Relaxed surfaces of In6S7 (P21/m)

Miller indices refer to the conventional cell with roughly a = 9.1 Å, b = 3.9 Å, c = 17.2 Å, beta = 102.0°. A slab's termination, or an adsorbate's site, needn't be the most stable one. Unless it was free, the lattice is the bulk crystal's, which may come from another functional.

A (10-2) slab (24 In and 28 S atoms), relaxed in RPBE with the first 26 atoms held:
52
Lattice="3.9921 0 0 0 23.0688 0 0 0 27.7223" pbc="T T F"
In 2.994 6.417 10.584
S 2.994 10.056 10.955
In 2.994 12.597 11.041
S 2.994 3.792 11.073
S 2.994 15.145 11.263
In 0.998 2.108 11.964
S 0.998 7.033 12.136
In 0.998 9.711 12.608
S 2.994 0.485 12.651
In 0.998 20.557 12.651
S 0.998 12.343 13.142
S 2.994 18.953 13.199
In 0.998 16.429 13.368
In 2.994 5.458 14.354
S 0.998 2.934 14.523
S 2.994 9.544 14.58
In 2.994 1.331 15.072
In 2.994 12.176 15.115
S 0.998 21.402 15.072
S 2.994 14.854 15.586
In 2.994 19.779 15.759
S 0.998 6.742 16.459
S 0.998 18.095 16.65
In 0.998 9.29 16.681
S 0.998 11.831 16.768
In 0.998 15.47 17.138
S 1.69 7.703 6.813
S 0.404 3.965 7.364
S 3.017 16.163 7.709
In 3.713 6.523 7.805
In 2.641 10.564 7.787
S 3.045 20.869 8.368
In 2.585 2.872 8.69
In 3.02 18.387 8.876
S 1.003 12.767 9.243
S 0.887 1.097 9.425
In 1.016 15.421 9.371
In 1.066 21.561 9.933
S 1.022 18.021 10.346
S 3.018 3.866 17.377
In 3.062 0.326 17.789
S 2.883 20.79 18.298
In 3.012 6.466 18.352
S 2.999 9.121 18.479
In 1.024 3.5 18.847
In 0.589 19.015 19.033
S 1.049 1.018 19.354
In 0.645 11.323 19.936
In 1.717 15.364 19.917
S 1.021 5.724 20.013
S 2.4 17.922 20.359
S 3.686 14.184 20.909

A (10-2) slab with O added as an adsorbate (48 In, 1 O and 56 S atoms), relaxed in RPBE with the first 78 atoms held:
105
Lattice="7.9842 0 0 0 23.0688 0 0 0 27.7223" pbc="T T F"
S 1.69 7.703 5.563
S 5.682 7.703 5.563
S 0.404 3.965 6.114
S 4.396 3.965 6.114
In 2.641 10.564 6.537
In 6.633 10.564 6.537
S 3.017 16.163 6.459
S 7.009 16.163 6.459
In 3.713 6.523 6.555
In 7.705 6.523 6.555
S 3.045 20.869 7.118
S 7.037 20.869 7.118
In 2.585 2.872 7.44
In 6.577 2.872 7.44
In 3.02 18.387 7.626
In 7.012 18.387 7.626
S 1.003 12.767 7.993
S 4.995 12.767 7.993
In 1.016 15.421 8.121
In 5.008 15.421 8.121
S 0.887 1.097 8.175
S 4.879 1.097 8.175
In 1.066 21.561 8.683
In 5.059 21.561 8.683
S 1.022 18.021 9.096
S 5.014 18.021 9.096
In 2.994 6.417 9.334
In 6.986 6.417 9.334
S 2.994 10.056 9.705
S 6.986 10.056 9.705
S 2.994 3.792 9.823
S 6.986 3.792 9.823
In 2.994 12.597 9.791
In 6.986 12.597 9.791
S 2.994 15.145 10.013
S 6.986 15.145 10.013
In 0.998 2.108 10.714
In 4.99 2.108 10.714
S 0.998 7.033 10.886
S 4.99 7.033 10.886
S 2.994 0.485 11.401
S 6.986 0.485 11.401
In 0.998 9.711 11.358
In 4.99 9.711 11.358
In 0.998 20.557 11.401
In 4.99 20.557 11.401
S 0.998 12.343 11.892
S 4.99 12.343 11.892
S 2.994 18.953 11.949
S 6.986 18.953 11.949
In 0.998 16.429 12.118
In 4.99 16.429 12.118
In 2.994 5.458 13.104
In 6.986 5.458 13.104
S 0.998 2.934 13.273
S 4.99 2.934 13.273
S 2.994 9.544 13.33
S 6.986 9.544 13.33
In 2.994 1.331 13.822
In 6.986 1.331 13.822
S 0.998 21.402 13.822
S 4.99 21.402 13.822
In 2.994 12.176 13.865
In 6.986 12.176 13.865
S 2.994 14.854 14.336
S 6.986 14.854 14.336
In 2.994 19.779 14.509
In 6.986 19.779 14.509
S 0.998 6.742 15.209
S 4.99 6.742 15.209
In 0.998 9.29 15.431
In 4.99 9.29 15.431
S 0.998 18.095 15.4
S 4.99 18.095 15.4
S 0.998 11.831 15.518
S 4.99 11.831 15.518
In 0.998 15.47 15.888
In 4.99 15.47 15.888
S 2.996 3.813 16.167
S 6.989 3.805 16.169
In 2.992 0.493 16.58
In 6.987 0.5 16.582
In 2.994 6.546 17.102
In 6.994 6.521 17.093
S 2.976 20.791 17.084
S 7.001 20.793 17.085
S 2.988 9.111 17.188
S 6.992 9.121 17.214
In 1.003 3.556 17.656
In 4.99 3.557 17.655
In 0.998 19.222 17.708
In 4.995 19.285 17.684
S 0.998 1.049 18.176
S 4.988 1.046 18.173
S 0.999 5.771 18.78
S 4.996 5.775 18.775
In 0.551 11.221 18.813
In 1.062 15.512 18.75
In 4.946 15.679 18.767
O 6.703 12.849 19.203
In 4.513 11.736 19.367
S 3.064 14.277 19.707
S 0.933 17.861 19.671
S 4.89 18.004 19.691
S 6.936 14.352 19.858

A (10-2) slab with O added as an adsorbate (48 In, 1 O and 56 S atoms), relaxed in RPBE with the first 78 atoms held:
105
Lattice="7.9842 0 0 0 23.0688 0 0 0 27.7223" pbc="T T F"
S 1.69 7.703 5.563
S 5.682 7.703 5.563
S 0.404 3.965 6.114
S 4.396 3.965 6.114
In 2.641 10.564 6.537
In 6.633 10.564 6.537
S 3.017 16.163 6.459
S 7.009 16.163 6.459
In 3.713 6.523 6.555
In 7.705 6.523 6.555
S 3.045 20.869 7.118
S 7.037 20.869 7.118
In 2.585 2.872 7.44
In 6.577 2.872 7.44
In 3.02 18.387 7.626
In 7.012 18.387 7.626
S 1.003 12.767 7.993
S 4.995 12.767 7.993
In 1.016 15.421 8.121
In 5.008 15.421 8.121
S 0.887 1.097 8.175
S 4.879 1.097 8.175
In 1.066 21.561 8.683
In 5.059 21.561 8.683
S 1.022 18.021 9.096
S 5.014 18.021 9.096
In 2.994 6.417 9.334
In 6.986 6.417 9.334
S 2.994 10.056 9.705
S 6.986 10.056 9.705
S 2.994 3.792 9.823
S 6.986 3.792 9.823
In 2.994 12.597 9.791
In 6.986 12.597 9.791
S 2.994 15.145 10.013
S 6.986 15.145 10.013
In 0.998 2.108 10.714
In 4.99 2.108 10.714
S 0.998 7.033 10.886
S 4.99 7.033 10.886
S 2.994 0.485 11.401
S 6.986 0.485 11.401
In 0.998 9.711 11.358
In 4.99 9.711 11.358
In 0.998 20.557 11.401
In 4.99 20.557 11.401
S 0.998 12.343 11.892
S 4.99 12.343 11.892
S 2.994 18.953 11.949
S 6.986 18.953 11.949
In 0.998 16.429 12.118
In 4.99 16.429 12.118
In 2.994 5.458 13.104
In 6.986 5.458 13.104
S 0.998 2.934 13.273
S 4.99 2.934 13.273
S 2.994 9.544 13.33
S 6.986 9.544 13.33
In 2.994 1.331 13.822
In 6.986 1.331 13.822
S 0.998 21.402 13.822
S 4.99 21.402 13.822
In 2.994 12.176 13.865
In 6.986 12.176 13.865
S 2.994 14.854 14.336
S 6.986 14.854 14.336
In 2.994 19.779 14.509
In 6.986 19.779 14.509
S 0.998 6.742 15.209
S 4.99 6.742 15.209
In 0.998 9.29 15.431
In 4.99 9.29 15.431
S 0.998 18.095 15.4
S 4.99 18.095 15.4
S 0.998 11.831 15.518
S 4.99 11.831 15.518
In 0.998 15.47 15.888
In 4.99 15.47 15.888
S 3.011 3.848 16.139
S 7 3.852 16.138
In 3.045 0.404 16.546
In 7.042 0.391 16.542
S 2.895 20.84 17.03
S 6.89 20.842 17.019
In 3.014 6.476 17.096
In 6.982 6.477 17.096
S 3.024 9.08 17.242
S 6.961 9.079 17.239
In 1.014 3.526 17.614
In 5.008 3.514 17.616
In 0.69 19.158 17.745
In 4.646 19.121 17.754
S 1.035 1.035 18.124
S 5.031 1.026 18.123
In 1.744 15.557 18.612
S 1.01 5.739 18.766
S 5.002 5.721 18.782
In 5.812 15.609 18.785
In 4.984 10.503 18.884
S 2.463 18.045 19.113
S 6.444 18.117 19.152
S 3.707 14.294 19.74
S 7.844 14.657 20.008
O 3.342 14.382 21.302
In 1.353 14.416 22.449

A (10-2) slab with O added as an adsorbate (48 In, 1 O and 56 S atoms), relaxed in RPBE with the first 78 atoms held:
105
Lattice="7.9842 0 0 0 23.0688 0 0 0 27.7223" pbc="T T F"
S 1.69 7.703 5.563
S 5.682 7.703 5.563
S 0.404 3.965 6.114
S 4.396 3.965 6.114
In 2.641 10.564 6.537
In 6.633 10.564 6.537
S 3.017 16.163 6.459
S 7.009 16.163 6.459
In 3.713 6.523 6.555
In 7.705 6.523 6.555
S 3.045 20.869 7.118
S 7.037 20.869 7.118
In 2.585 2.872 7.44
In 6.577 2.872 7.44
In 3.02 18.387 7.626
In 7.012 18.387 7.626
S 1.003 12.767 7.993
S 4.995 12.767 7.993
In 1.016 15.421 8.121
In 5.008 15.421 8.121
S 0.887 1.097 8.175
S 4.879 1.097 8.175
In 1.066 21.561 8.683
In 5.059 21.561 8.683
S 1.022 18.021 9.096
S 5.014 18.021 9.096
In 2.994 6.417 9.334
In 6.986 6.417 9.334
S 2.994 10.056 9.705
S 6.986 10.056 9.705
S 2.994 3.792 9.823
S 6.986 3.792 9.823
In 2.994 12.597 9.791
In 6.986 12.597 9.791
S 2.994 15.145 10.013
S 6.986 15.145 10.013
In 0.998 2.108 10.714
In 4.99 2.108 10.714
S 0.998 7.033 10.886
S 4.99 7.033 10.886
S 2.994 0.485 11.401
S 6.986 0.485 11.401
In 0.998 9.711 11.358
In 4.99 9.711 11.358
In 0.998 20.557 11.401
In 4.99 20.557 11.401
S 0.998 12.343 11.892
S 4.99 12.343 11.892
S 2.994 18.953 11.949
S 6.986 18.953 11.949
In 0.998 16.429 12.118
In 4.99 16.429 12.118
In 2.994 5.458 13.104
In 6.986 5.458 13.104
S 0.998 2.934 13.273
S 4.99 2.934 13.273
S 2.994 9.544 13.33
S 6.986 9.544 13.33
In 2.994 1.331 13.822
In 6.986 1.331 13.822
S 0.998 21.402 13.822
S 4.99 21.402 13.822
In 2.994 12.176 13.865
In 6.986 12.176 13.865
S 2.994 14.854 14.336
S 6.986 14.854 14.336
In 2.994 19.779 14.509
In 6.986 19.779 14.509
S 0.998 6.742 15.209
S 4.99 6.742 15.209
In 0.998 9.29 15.431
In 4.99 9.29 15.431
S 0.998 18.095 15.4
S 4.99 18.095 15.4
S 0.998 11.831 15.518
S 4.99 11.831 15.518
In 0.998 15.47 15.888
In 4.99 15.47 15.888
S 3.03 3.813 16.124
S 7.019 3.879 16.127
In 3.07 0.307 16.541
In 7.066 0.303 16.534
S 6.892 20.771 17.046
In 3.033 6.363 17.054
In 7.007 6.505 17.131
S 2.877 20.768 17.062
S 7.009 9.074 17.158
S 3.043 9.277 17.241
In 1.022 3.485 17.597
In 5.039 3.476 17.6
In 0.566 18.946 17.806
In 4.582 19.007 17.784
S 1.053 1.003 18.104
S 5.054 0.995 18.103
In 4.103 11.44 18.303
In 1.588 15.269 18.65
In 5.74 15.26 18.636
S 1.056 5.718 18.751
S 5.008 5.702 18.76
S 2.415 17.811 19.073
S 6.375 17.898 19.103
S 3.584 13.85 19.349
O 5.441 11.046 19.695
S 7.628 14.354 19.936
In 7.448 11.091 20.252

A (10-2) slab (48 In and 56 S atoms), relaxed in RPBE with the first 78 atoms held:
104
Lattice="7.9842 0 0 0 23.0688 0 0 0 27.7223" pbc="T T F"
S 1.69 7.703 5.563
S 5.682 7.703 5.563
S 0.404 3.965 6.114
S 4.396 3.965 6.114
In 2.641 10.564 6.537
In 6.633 10.564 6.537
S 3.017 16.163 6.459
S 7.009 16.163 6.459
In 3.713 6.523 6.555
In 7.705 6.523 6.555
S 3.045 20.869 7.118
S 7.037 20.869 7.118
In 2.585 2.872 7.44
In 6.577 2.872 7.44
In 3.02 18.387 7.626
In 7.012 18.387 7.626
S 1.003 12.767 7.993
S 4.995 12.767 7.993
In 1.016 15.421 8.121
In 5.008 15.421 8.121
S 0.887 1.097 8.175
S 4.879 1.097 8.175
In 1.066 21.561 8.683
In 5.059 21.561 8.683
S 1.022 18.021 9.096
S 5.014 18.021 9.096
In 2.994 6.417 9.334
In 6.986 6.417 9.334
S 2.994 10.056 9.705
S 6.986 10.056 9.705
S 2.994 3.792 9.823
S 6.986 3.792 9.823
In 2.994 12.597 9.791
In 6.986 12.597 9.791
S 2.994 15.145 10.013
S 6.986 15.145 10.013
In 0.998 2.108 10.714
In 4.99 2.108 10.714
S 0.998 7.033 10.886
S 4.99 7.033 10.886
S 2.994 0.485 11.401
S 6.986 0.485 11.401
In 0.998 9.711 11.358
In 4.99 9.711 11.358
In 0.998 20.557 11.401
In 4.99 20.557 11.401
S 0.998 12.343 11.892
S 4.99 12.343 11.892
S 2.994 18.953 11.949
S 6.986 18.953 11.949
In 0.998 16.429 12.118
In 4.99 16.429 12.118
In 2.994 5.458 13.104
In 6.986 5.458 13.104
S 0.998 2.934 13.273
S 4.99 2.934 13.273
S 2.994 9.544 13.33
S 6.986 9.544 13.33
In 2.994 1.331 13.822
In 6.986 1.331 13.822
S 0.998 21.402 13.822
S 4.99 21.402 13.822
In 2.994 12.176 13.865
In 6.986 12.176 13.865
S 2.994 14.854 14.336
S 6.986 14.854 14.336
In 2.994 19.779 14.509
In 6.986 19.779 14.509
S 0.998 6.742 15.209
S 4.99 6.742 15.209
In 0.998 9.29 15.431
In 4.99 9.29 15.431
S 0.998 18.095 15.4
S 4.99 18.095 15.4
S 0.998 11.831 15.518
S 4.99 11.831 15.518
In 0.998 15.47 15.888
In 4.99 15.47 15.888
S 2.993 3.819 16.162
S 6.988 3.819 16.162
In 2.992 0.477 16.575
In 6.984 0.477 16.575
In 2.98 6.523 17.099
In 6.996 6.523 17.099
S 2.987 20.798 17.077
S 6.992 20.798 17.077
S 2.97 9.109 17.221
S 7.01 9.109 17.22
In 0.998 3.545 17.649
In 4.991 3.555 17.646
In 0.999 19.242 17.7
In 4.991 19.266 17.687
S 0.996 1.041 18.166
S 4.988 1.047 18.165
In 0.998 10.994 18.633
In 4.982 15.573 18.709
S 0.995 5.758 18.785
S 4.987 5.774 18.771
In 0.989 15.562 18.857
S 4.957 17.927 19.647
S 0.965 17.948 19.697
S 3.047 14.309 19.761
S 6.916 14.309 19.761
In 4.98 13.986 21.85

A (10-2) slab with CO added as an adsorbate (1 C, 48 In, 1 O and 56 S atoms), relaxed in RPBE with the first 78 atoms held:
106
Lattice="7.9842 0 0 0 23.0688 0 0 0 27.7223" pbc="T T F"
S 1.69 7.703 5.563
S 5.682 7.703 5.563
S 0.404 3.965 6.114
S 4.396 3.965 6.114
In 2.641 10.564 6.537
In 6.633 10.564 6.537
S 3.017 16.163 6.459
S 7.009 16.163 6.459
In 3.713 6.523 6.555
In 7.705 6.523 6.555
S 3.045 20.869 7.118
S 7.037 20.869 7.118
In 2.585 2.872 7.44
In 6.577 2.872 7.44
In 3.02 18.387 7.626
In 7.012 18.387 7.626
S 1.003 12.767 7.993
S 4.995 12.767 7.993
In 1.016 15.421 8.121
In 5.008 15.421 8.121
S 0.887 1.097 8.175
S 4.879 1.097 8.175
In 1.066 21.561 8.683
In 5.059 21.561 8.683
S 1.022 18.021 9.096
S 5.014 18.021 9.096
In 2.994 6.417 9.334
In 6.986 6.417 9.334
S 2.994 10.056 9.705
S 6.986 10.056 9.705
S 2.994 3.792 9.823
S 6.986 3.792 9.823
In 2.994 12.597 9.791
In 6.986 12.597 9.791
S 2.994 15.145 10.013
S 6.986 15.145 10.013
In 0.998 2.108 10.714
In 4.99 2.108 10.714
S 0.998 7.033 10.886
S 4.99 7.033 10.886
S 2.994 0.485 11.401
S 6.986 0.485 11.401
In 0.998 9.711 11.358
In 4.99 9.711 11.358
In 0.998 20.557 11.401
In 4.99 20.557 11.401
S 0.998 12.343 11.892
S 4.99 12.343 11.892
S 2.994 18.953 11.949
S 6.986 18.953 11.949
In 0.998 16.429 12.118
In 4.99 16.429 12.118
In 2.994 5.458 13.104
In 6.986 5.458 13.104
S 0.998 2.934 13.273
S 4.99 2.934 13.273
S 2.994 9.544 13.33
S 6.986 9.544 13.33
In 2.994 1.331 13.822
In 6.986 1.331 13.822
S 0.998 21.402 13.822
S 4.99 21.402 13.822
In 2.994 12.176 13.865
In 6.986 12.176 13.865
S 2.994 14.854 14.336
S 6.986 14.854 14.336
In 2.994 19.779 14.509
In 6.986 19.779 14.509
S 0.998 6.742 15.209
S 4.99 6.742 15.209
In 0.998 9.29 15.431
In 4.99 9.29 15.431
S 0.998 18.095 15.4
S 4.99 18.095 15.4
S 0.998 11.831 15.518
S 4.99 11.831 15.518
In 0.998 15.47 15.888
In 4.99 15.47 15.888
S 3.02 3.865 16.127
S 7.011 3.865 16.127
In 3.065 0.327 16.54
In 7.058 0.327 16.538
S 2.884 20.79 17.049
S 6.875 20.791 17.046
In 3.013 6.467 17.101
In 7.005 6.466 17.101
S 2.999 9.121 17.229
S 6.992 9.12 17.229
In 1.025 3.501 17.596
In 5.017 3.501 17.598
In 0.588 19.02 17.785
In 4.577 19.012 17.783
S 1.051 1.02 18.105
S 5.044 1.018 18.106
In 0.652 11.317 18.686
In 4.644 11.333 18.689
In 1.717 15.367 18.665
In 5.711 15.37 18.666
S 1.022 5.724 18.762
S 5.014 5.725 18.763
S 2.398 17.923 19.11
S 6.389 17.926 19.112
S 3.687 14.188 19.656
S 7.678 14.187 19.657
C 7.542 22.201 21.694
O 7.21 0.041 22.296

A (10-2) slab (48 In and 56 S atoms), relaxed in RPBE with the first 78 atoms held:
104
Lattice="7.9842 0 0 0 23.0688 0 0 0 27.7223" pbc="T T F"
S 1.69 7.703 5.563
S 5.682 7.703 5.563
S 0.404 3.965 6.114
S 4.396 3.965 6.114
In 2.641 10.564 6.537
In 6.633 10.564 6.537
S 3.017 16.163 6.459
S 7.009 16.163 6.459
In 3.713 6.523 6.555
In 7.705 6.523 6.555
S 3.045 20.869 7.118
S 7.037 20.869 7.118
In 2.585 2.872 7.44
In 6.577 2.872 7.44
In 3.02 18.387 7.626
In 7.012 18.387 7.626
S 1.003 12.767 7.993
S 4.995 12.767 7.993
In 1.016 15.421 8.121
In 5.008 15.421 8.121
S 0.887 1.097 8.175
S 4.879 1.097 8.175
In 1.066 21.561 8.683
In 5.059 21.561 8.683
S 1.022 18.021 9.096
S 5.014 18.021 9.096
In 2.994 6.417 9.334
In 6.986 6.417 9.334
S 2.994 10.056 9.705
S 6.986 10.056 9.705
S 2.994 3.792 9.823
S 6.986 3.792 9.823
In 2.994 12.597 9.791
In 6.986 12.597 9.791
S 2.994 15.145 10.013
S 6.986 15.145 10.013
In 0.998 2.108 10.714
In 4.99 2.108 10.714
S 0.998 7.033 10.886
S 4.99 7.033 10.886
S 2.994 0.485 11.401
S 6.986 0.485 11.401
In 0.998 9.711 11.358
In 4.99 9.711 11.358
In 0.998 20.557 11.401
In 4.99 20.557 11.401
S 0.998 12.343 11.892
S 4.99 12.343 11.892
S 2.994 18.953 11.949
S 6.986 18.953 11.949
In 0.998 16.429 12.118
In 4.99 16.429 12.118
In 2.994 5.458 13.104
In 6.986 5.458 13.104
S 0.998 2.934 13.273
S 4.99 2.934 13.273
S 2.994 9.544 13.33
S 6.986 9.544 13.33
In 2.994 1.331 13.822
In 6.986 1.331 13.822
S 0.998 21.402 13.822
S 4.99 21.402 13.822
In 2.994 12.176 13.865
In 6.986 12.176 13.865
S 2.994 14.854 14.336
S 6.986 14.854 14.336
In 2.994 19.779 14.509
In 6.986 19.779 14.509
S 0.998 6.742 15.209
S 4.99 6.742 15.209
In 0.998 9.29 15.431
In 4.99 9.29 15.431
S 0.998 18.095 15.4
S 4.99 18.095 15.4
S 0.998 11.831 15.518
S 4.99 11.831 15.518
In 0.998 15.47 15.888
In 4.99 15.47 15.888
S 3.02 3.865 16.127
S 7.011 3.865 16.127
In 3.065 0.327 16.54
In 7.058 0.327 16.538
S 2.884 20.79 17.049
S 6.875 20.791 17.046
In 3.013 6.467 17.101
In 7.005 6.466 17.101
S 2.999 9.121 17.229
S 6.992 9.12 17.229
In 1.025 3.501 17.596
In 5.017 3.501 17.598
In 0.588 19.02 17.785
In 4.577 19.012 17.783
S 1.051 1.02 18.105
S 5.044 1.018 18.106
In 0.652 11.317 18.686
In 4.644 11.333 18.689
In 1.717 15.367 18.665
In 5.711 15.37 18.666
S 1.022 5.724 18.762
S 5.014 5.725 18.763
S 2.398 17.923 19.11
S 6.389 17.926 19.112
S 3.687 14.188 19.656
S 7.678 14.187 19.657

A (10-2) slab with CO added as an adsorbate (1 C, 48 In, 1 O and 56 S atoms), relaxed in RPBE with the first 78 atoms held:
106
Lattice="7.9842 0 0 0 23.0688 0 0 0 27.7223" pbc="T T F"
S 1.69 7.703 5.563
S 5.682 7.703 5.563
S 0.404 3.965 6.114
S 4.396 3.965 6.114
In 2.641 10.564 6.537
In 6.633 10.564 6.537
S 3.017 16.163 6.459
S 7.009 16.163 6.459
In 3.713 6.523 6.555
In 7.705 6.523 6.555
S 3.045 20.869 7.118
S 7.037 20.869 7.118
In 2.585 2.872 7.44
In 6.577 2.872 7.44
In 3.02 18.387 7.626
In 7.012 18.387 7.626
S 1.003 12.767 7.993
S 4.995 12.767 7.993
In 1.016 15.421 8.121
In 5.008 15.421 8.121
S 0.887 1.097 8.175
S 4.879 1.097 8.175
In 1.066 21.561 8.683
In 5.059 21.561 8.683
S 1.022 18.021 9.096
S 5.014 18.021 9.096
In 2.994 6.417 9.334
In 6.986 6.417 9.334
S 2.994 10.056 9.705
S 6.986 10.056 9.705
S 2.994 3.792 9.823
S 6.986 3.792 9.823
In 2.994 12.597 9.791
In 6.986 12.597 9.791
S 2.994 15.145 10.013
S 6.986 15.145 10.013
In 0.998 2.108 10.714
In 4.99 2.108 10.714
S 0.998 7.033 10.886
S 4.99 7.033 10.886
S 2.994 0.485 11.401
S 6.986 0.485 11.401
In 0.998 9.711 11.358
In 4.99 9.711 11.358
In 0.998 20.557 11.401
In 4.99 20.557 11.401
S 0.998 12.343 11.892
S 4.99 12.343 11.892
S 2.994 18.953 11.949
S 6.986 18.953 11.949
In 0.998 16.429 12.118
In 4.99 16.429 12.118
In 2.994 5.458 13.104
In 6.986 5.458 13.104
S 0.998 2.934 13.273
S 4.99 2.934 13.273
S 2.994 9.544 13.33
S 6.986 9.544 13.33
In 2.994 1.331 13.822
In 6.986 1.331 13.822
S 0.998 21.402 13.822
S 4.99 21.402 13.822
In 2.994 12.176 13.865
In 6.986 12.176 13.865
S 2.994 14.854 14.336
S 6.986 14.854 14.336
In 2.994 19.779 14.509
In 6.986 19.779 14.509
S 0.998 6.742 15.209
S 4.99 6.742 15.209
In 0.998 9.29 15.431
In 4.99 9.29 15.431
S 0.998 18.095 15.4
S 4.99 18.095 15.4
S 0.998 11.831 15.518
S 4.99 11.831 15.518
In 0.998 15.47 15.888
In 4.99 15.47 15.888
S 2.99 3.818 16.162
S 6.985 3.819 16.162
In 2.993 0.477 16.575
In 6.984 0.477 16.575
In 2.979 6.519 17.097
In 6.997 6.521 17.099
S 2.988 20.799 17.077
S 6.992 20.799 17.077
S 2.97 9.106 17.221
S 7.01 9.106 17.222
In 0.996 3.544 17.649
In 4.988 3.553 17.646
In 0.999 19.244 17.698
In 4.991 19.268 17.686
S 0.997 1.041 18.167
S 4.989 1.047 18.166
In 1.005 10.957 18.671
In 4.987 15.572 18.703
S 0.996 5.755 18.785
S 4.987 5.771 18.771
In 0.995 15.564 18.861
S 4.976 17.927 19.645
S 0.985 17.953 19.696
S 3.055 14.327 19.781
S 6.919 14.328 19.782
C 4.28 9.562 21.348
O 5.408 9.421 21.421
In 4.988 14.188 21.904

A (10-2) slab with N added as an adsorbate (48 In, 1 N and 56 S atoms), relaxed in RPBE with the first 78 atoms held:
105
Lattice="7.9842 0 0 0 23.0688 0 0 0 27.7223" pbc="T T F"
S 1.69 7.703 5.563
S 5.682 7.703 5.563
S 0.404 3.965 6.114
S 4.396 3.965 6.114
In 2.641 10.564 6.537
In 6.633 10.564 6.537
S 3.017 16.163 6.459
S 7.009 16.163 6.459
In 3.713 6.523 6.555
In 7.705 6.523 6.555
S 3.045 20.869 7.118
S 7.037 20.869 7.118
In 2.585 2.872 7.44
In 6.577 2.872 7.44
In 3.02 18.387 7.626
In 7.012 18.387 7.626
S 1.003 12.767 7.993
S 4.995 12.767 7.993
In 1.016 15.421 8.121
In 5.008 15.421 8.121
S 0.887 1.097 8.175
S 4.879 1.097 8.175
In 1.066 21.561 8.683
In 5.059 21.561 8.683
S 1.022 18.021 9.096
S 5.014 18.021 9.096
In 2.994 6.417 9.334
In 6.986 6.417 9.334
S 2.994 10.056 9.705
S 6.986 10.056 9.705
S 2.994 3.792 9.823
S 6.986 3.792 9.823
In 2.994 12.597 9.791
In 6.986 12.597 9.791
S 2.994 15.145 10.013
S 6.986 15.145 10.013
In 0.998 2.108 10.714
In 4.99 2.108 10.714
S 0.998 7.033 10.886
S 4.99 7.033 10.886
S 2.994 0.485 11.401
S 6.986 0.485 11.401
In 0.998 9.711 11.358
In 4.99 9.711 11.358
In 0.998 20.557 11.401
In 4.99 20.557 11.401
S 0.998 12.343 11.892
S 4.99 12.343 11.892
S 2.994 18.953 11.949
S 6.986 18.953 11.949
In 0.998 16.429 12.118
In 4.99 16.429 12.118
In 2.994 5.458 13.104
In 6.986 5.458 13.104
S 0.998 2.934 13.273
S 4.99 2.934 13.273
S 2.994 9.544 13.33
S 6.986 9.544 13.33
In 2.994 1.331 13.822
In 6.986 1.331 13.822
S 0.998 21.402 13.822
S 4.99 21.402 13.822
In 2.994 12.176 13.865
In 6.986 12.176 13.865
S 2.994 14.854 14.336
S 6.986 14.854 14.336
In 2.994 19.779 14.509
In 6.986 19.779 14.509
S 0.998 6.742 15.209
S 4.99 6.742 15.209
In 0.998 9.29 15.431
In 4.99 9.29 15.431
S 0.998 18.095 15.4
S 4.99 18.095 15.4
S 0.998 11.831 15.518
S 4.99 11.831 15.518
In 0.998 15.47 15.888
In 4.99 15.47 15.888
S 7.005 3.845 16.115
S 3.012 3.838 16.153
In 3.066 0.299 16.525
In 7.057 0.289 16.519
S 2.891 20.786 17.039
S 6.887 20.783 17.039
In 7.007 6.43 17.105
In 2.996 6.337 17.188
S 6.997 9.057 17.25
S 2.937 9.122 17.3
In 0.999 3.439 17.605
In 5.03 3.446 17.606
In 0.607 19.005 17.787
In 4.596 19.009 17.785
S 1.046 0.968 18.097
S 5.046 0.973 18.097
N 2.76 10.27 18.468
In 1.778 15.364 18.665
In 5.828 15.369 18.661
S 0.977 5.636 18.807
S 5.037 5.651 18.796
In 0.554 11.058 18.858
In 4.615 11.517 18.982
S 2.453 17.936 19.099
S 6.436 17.947 19.106
S 3.784 14.232 19.703
S 7.783 14.298 19.772
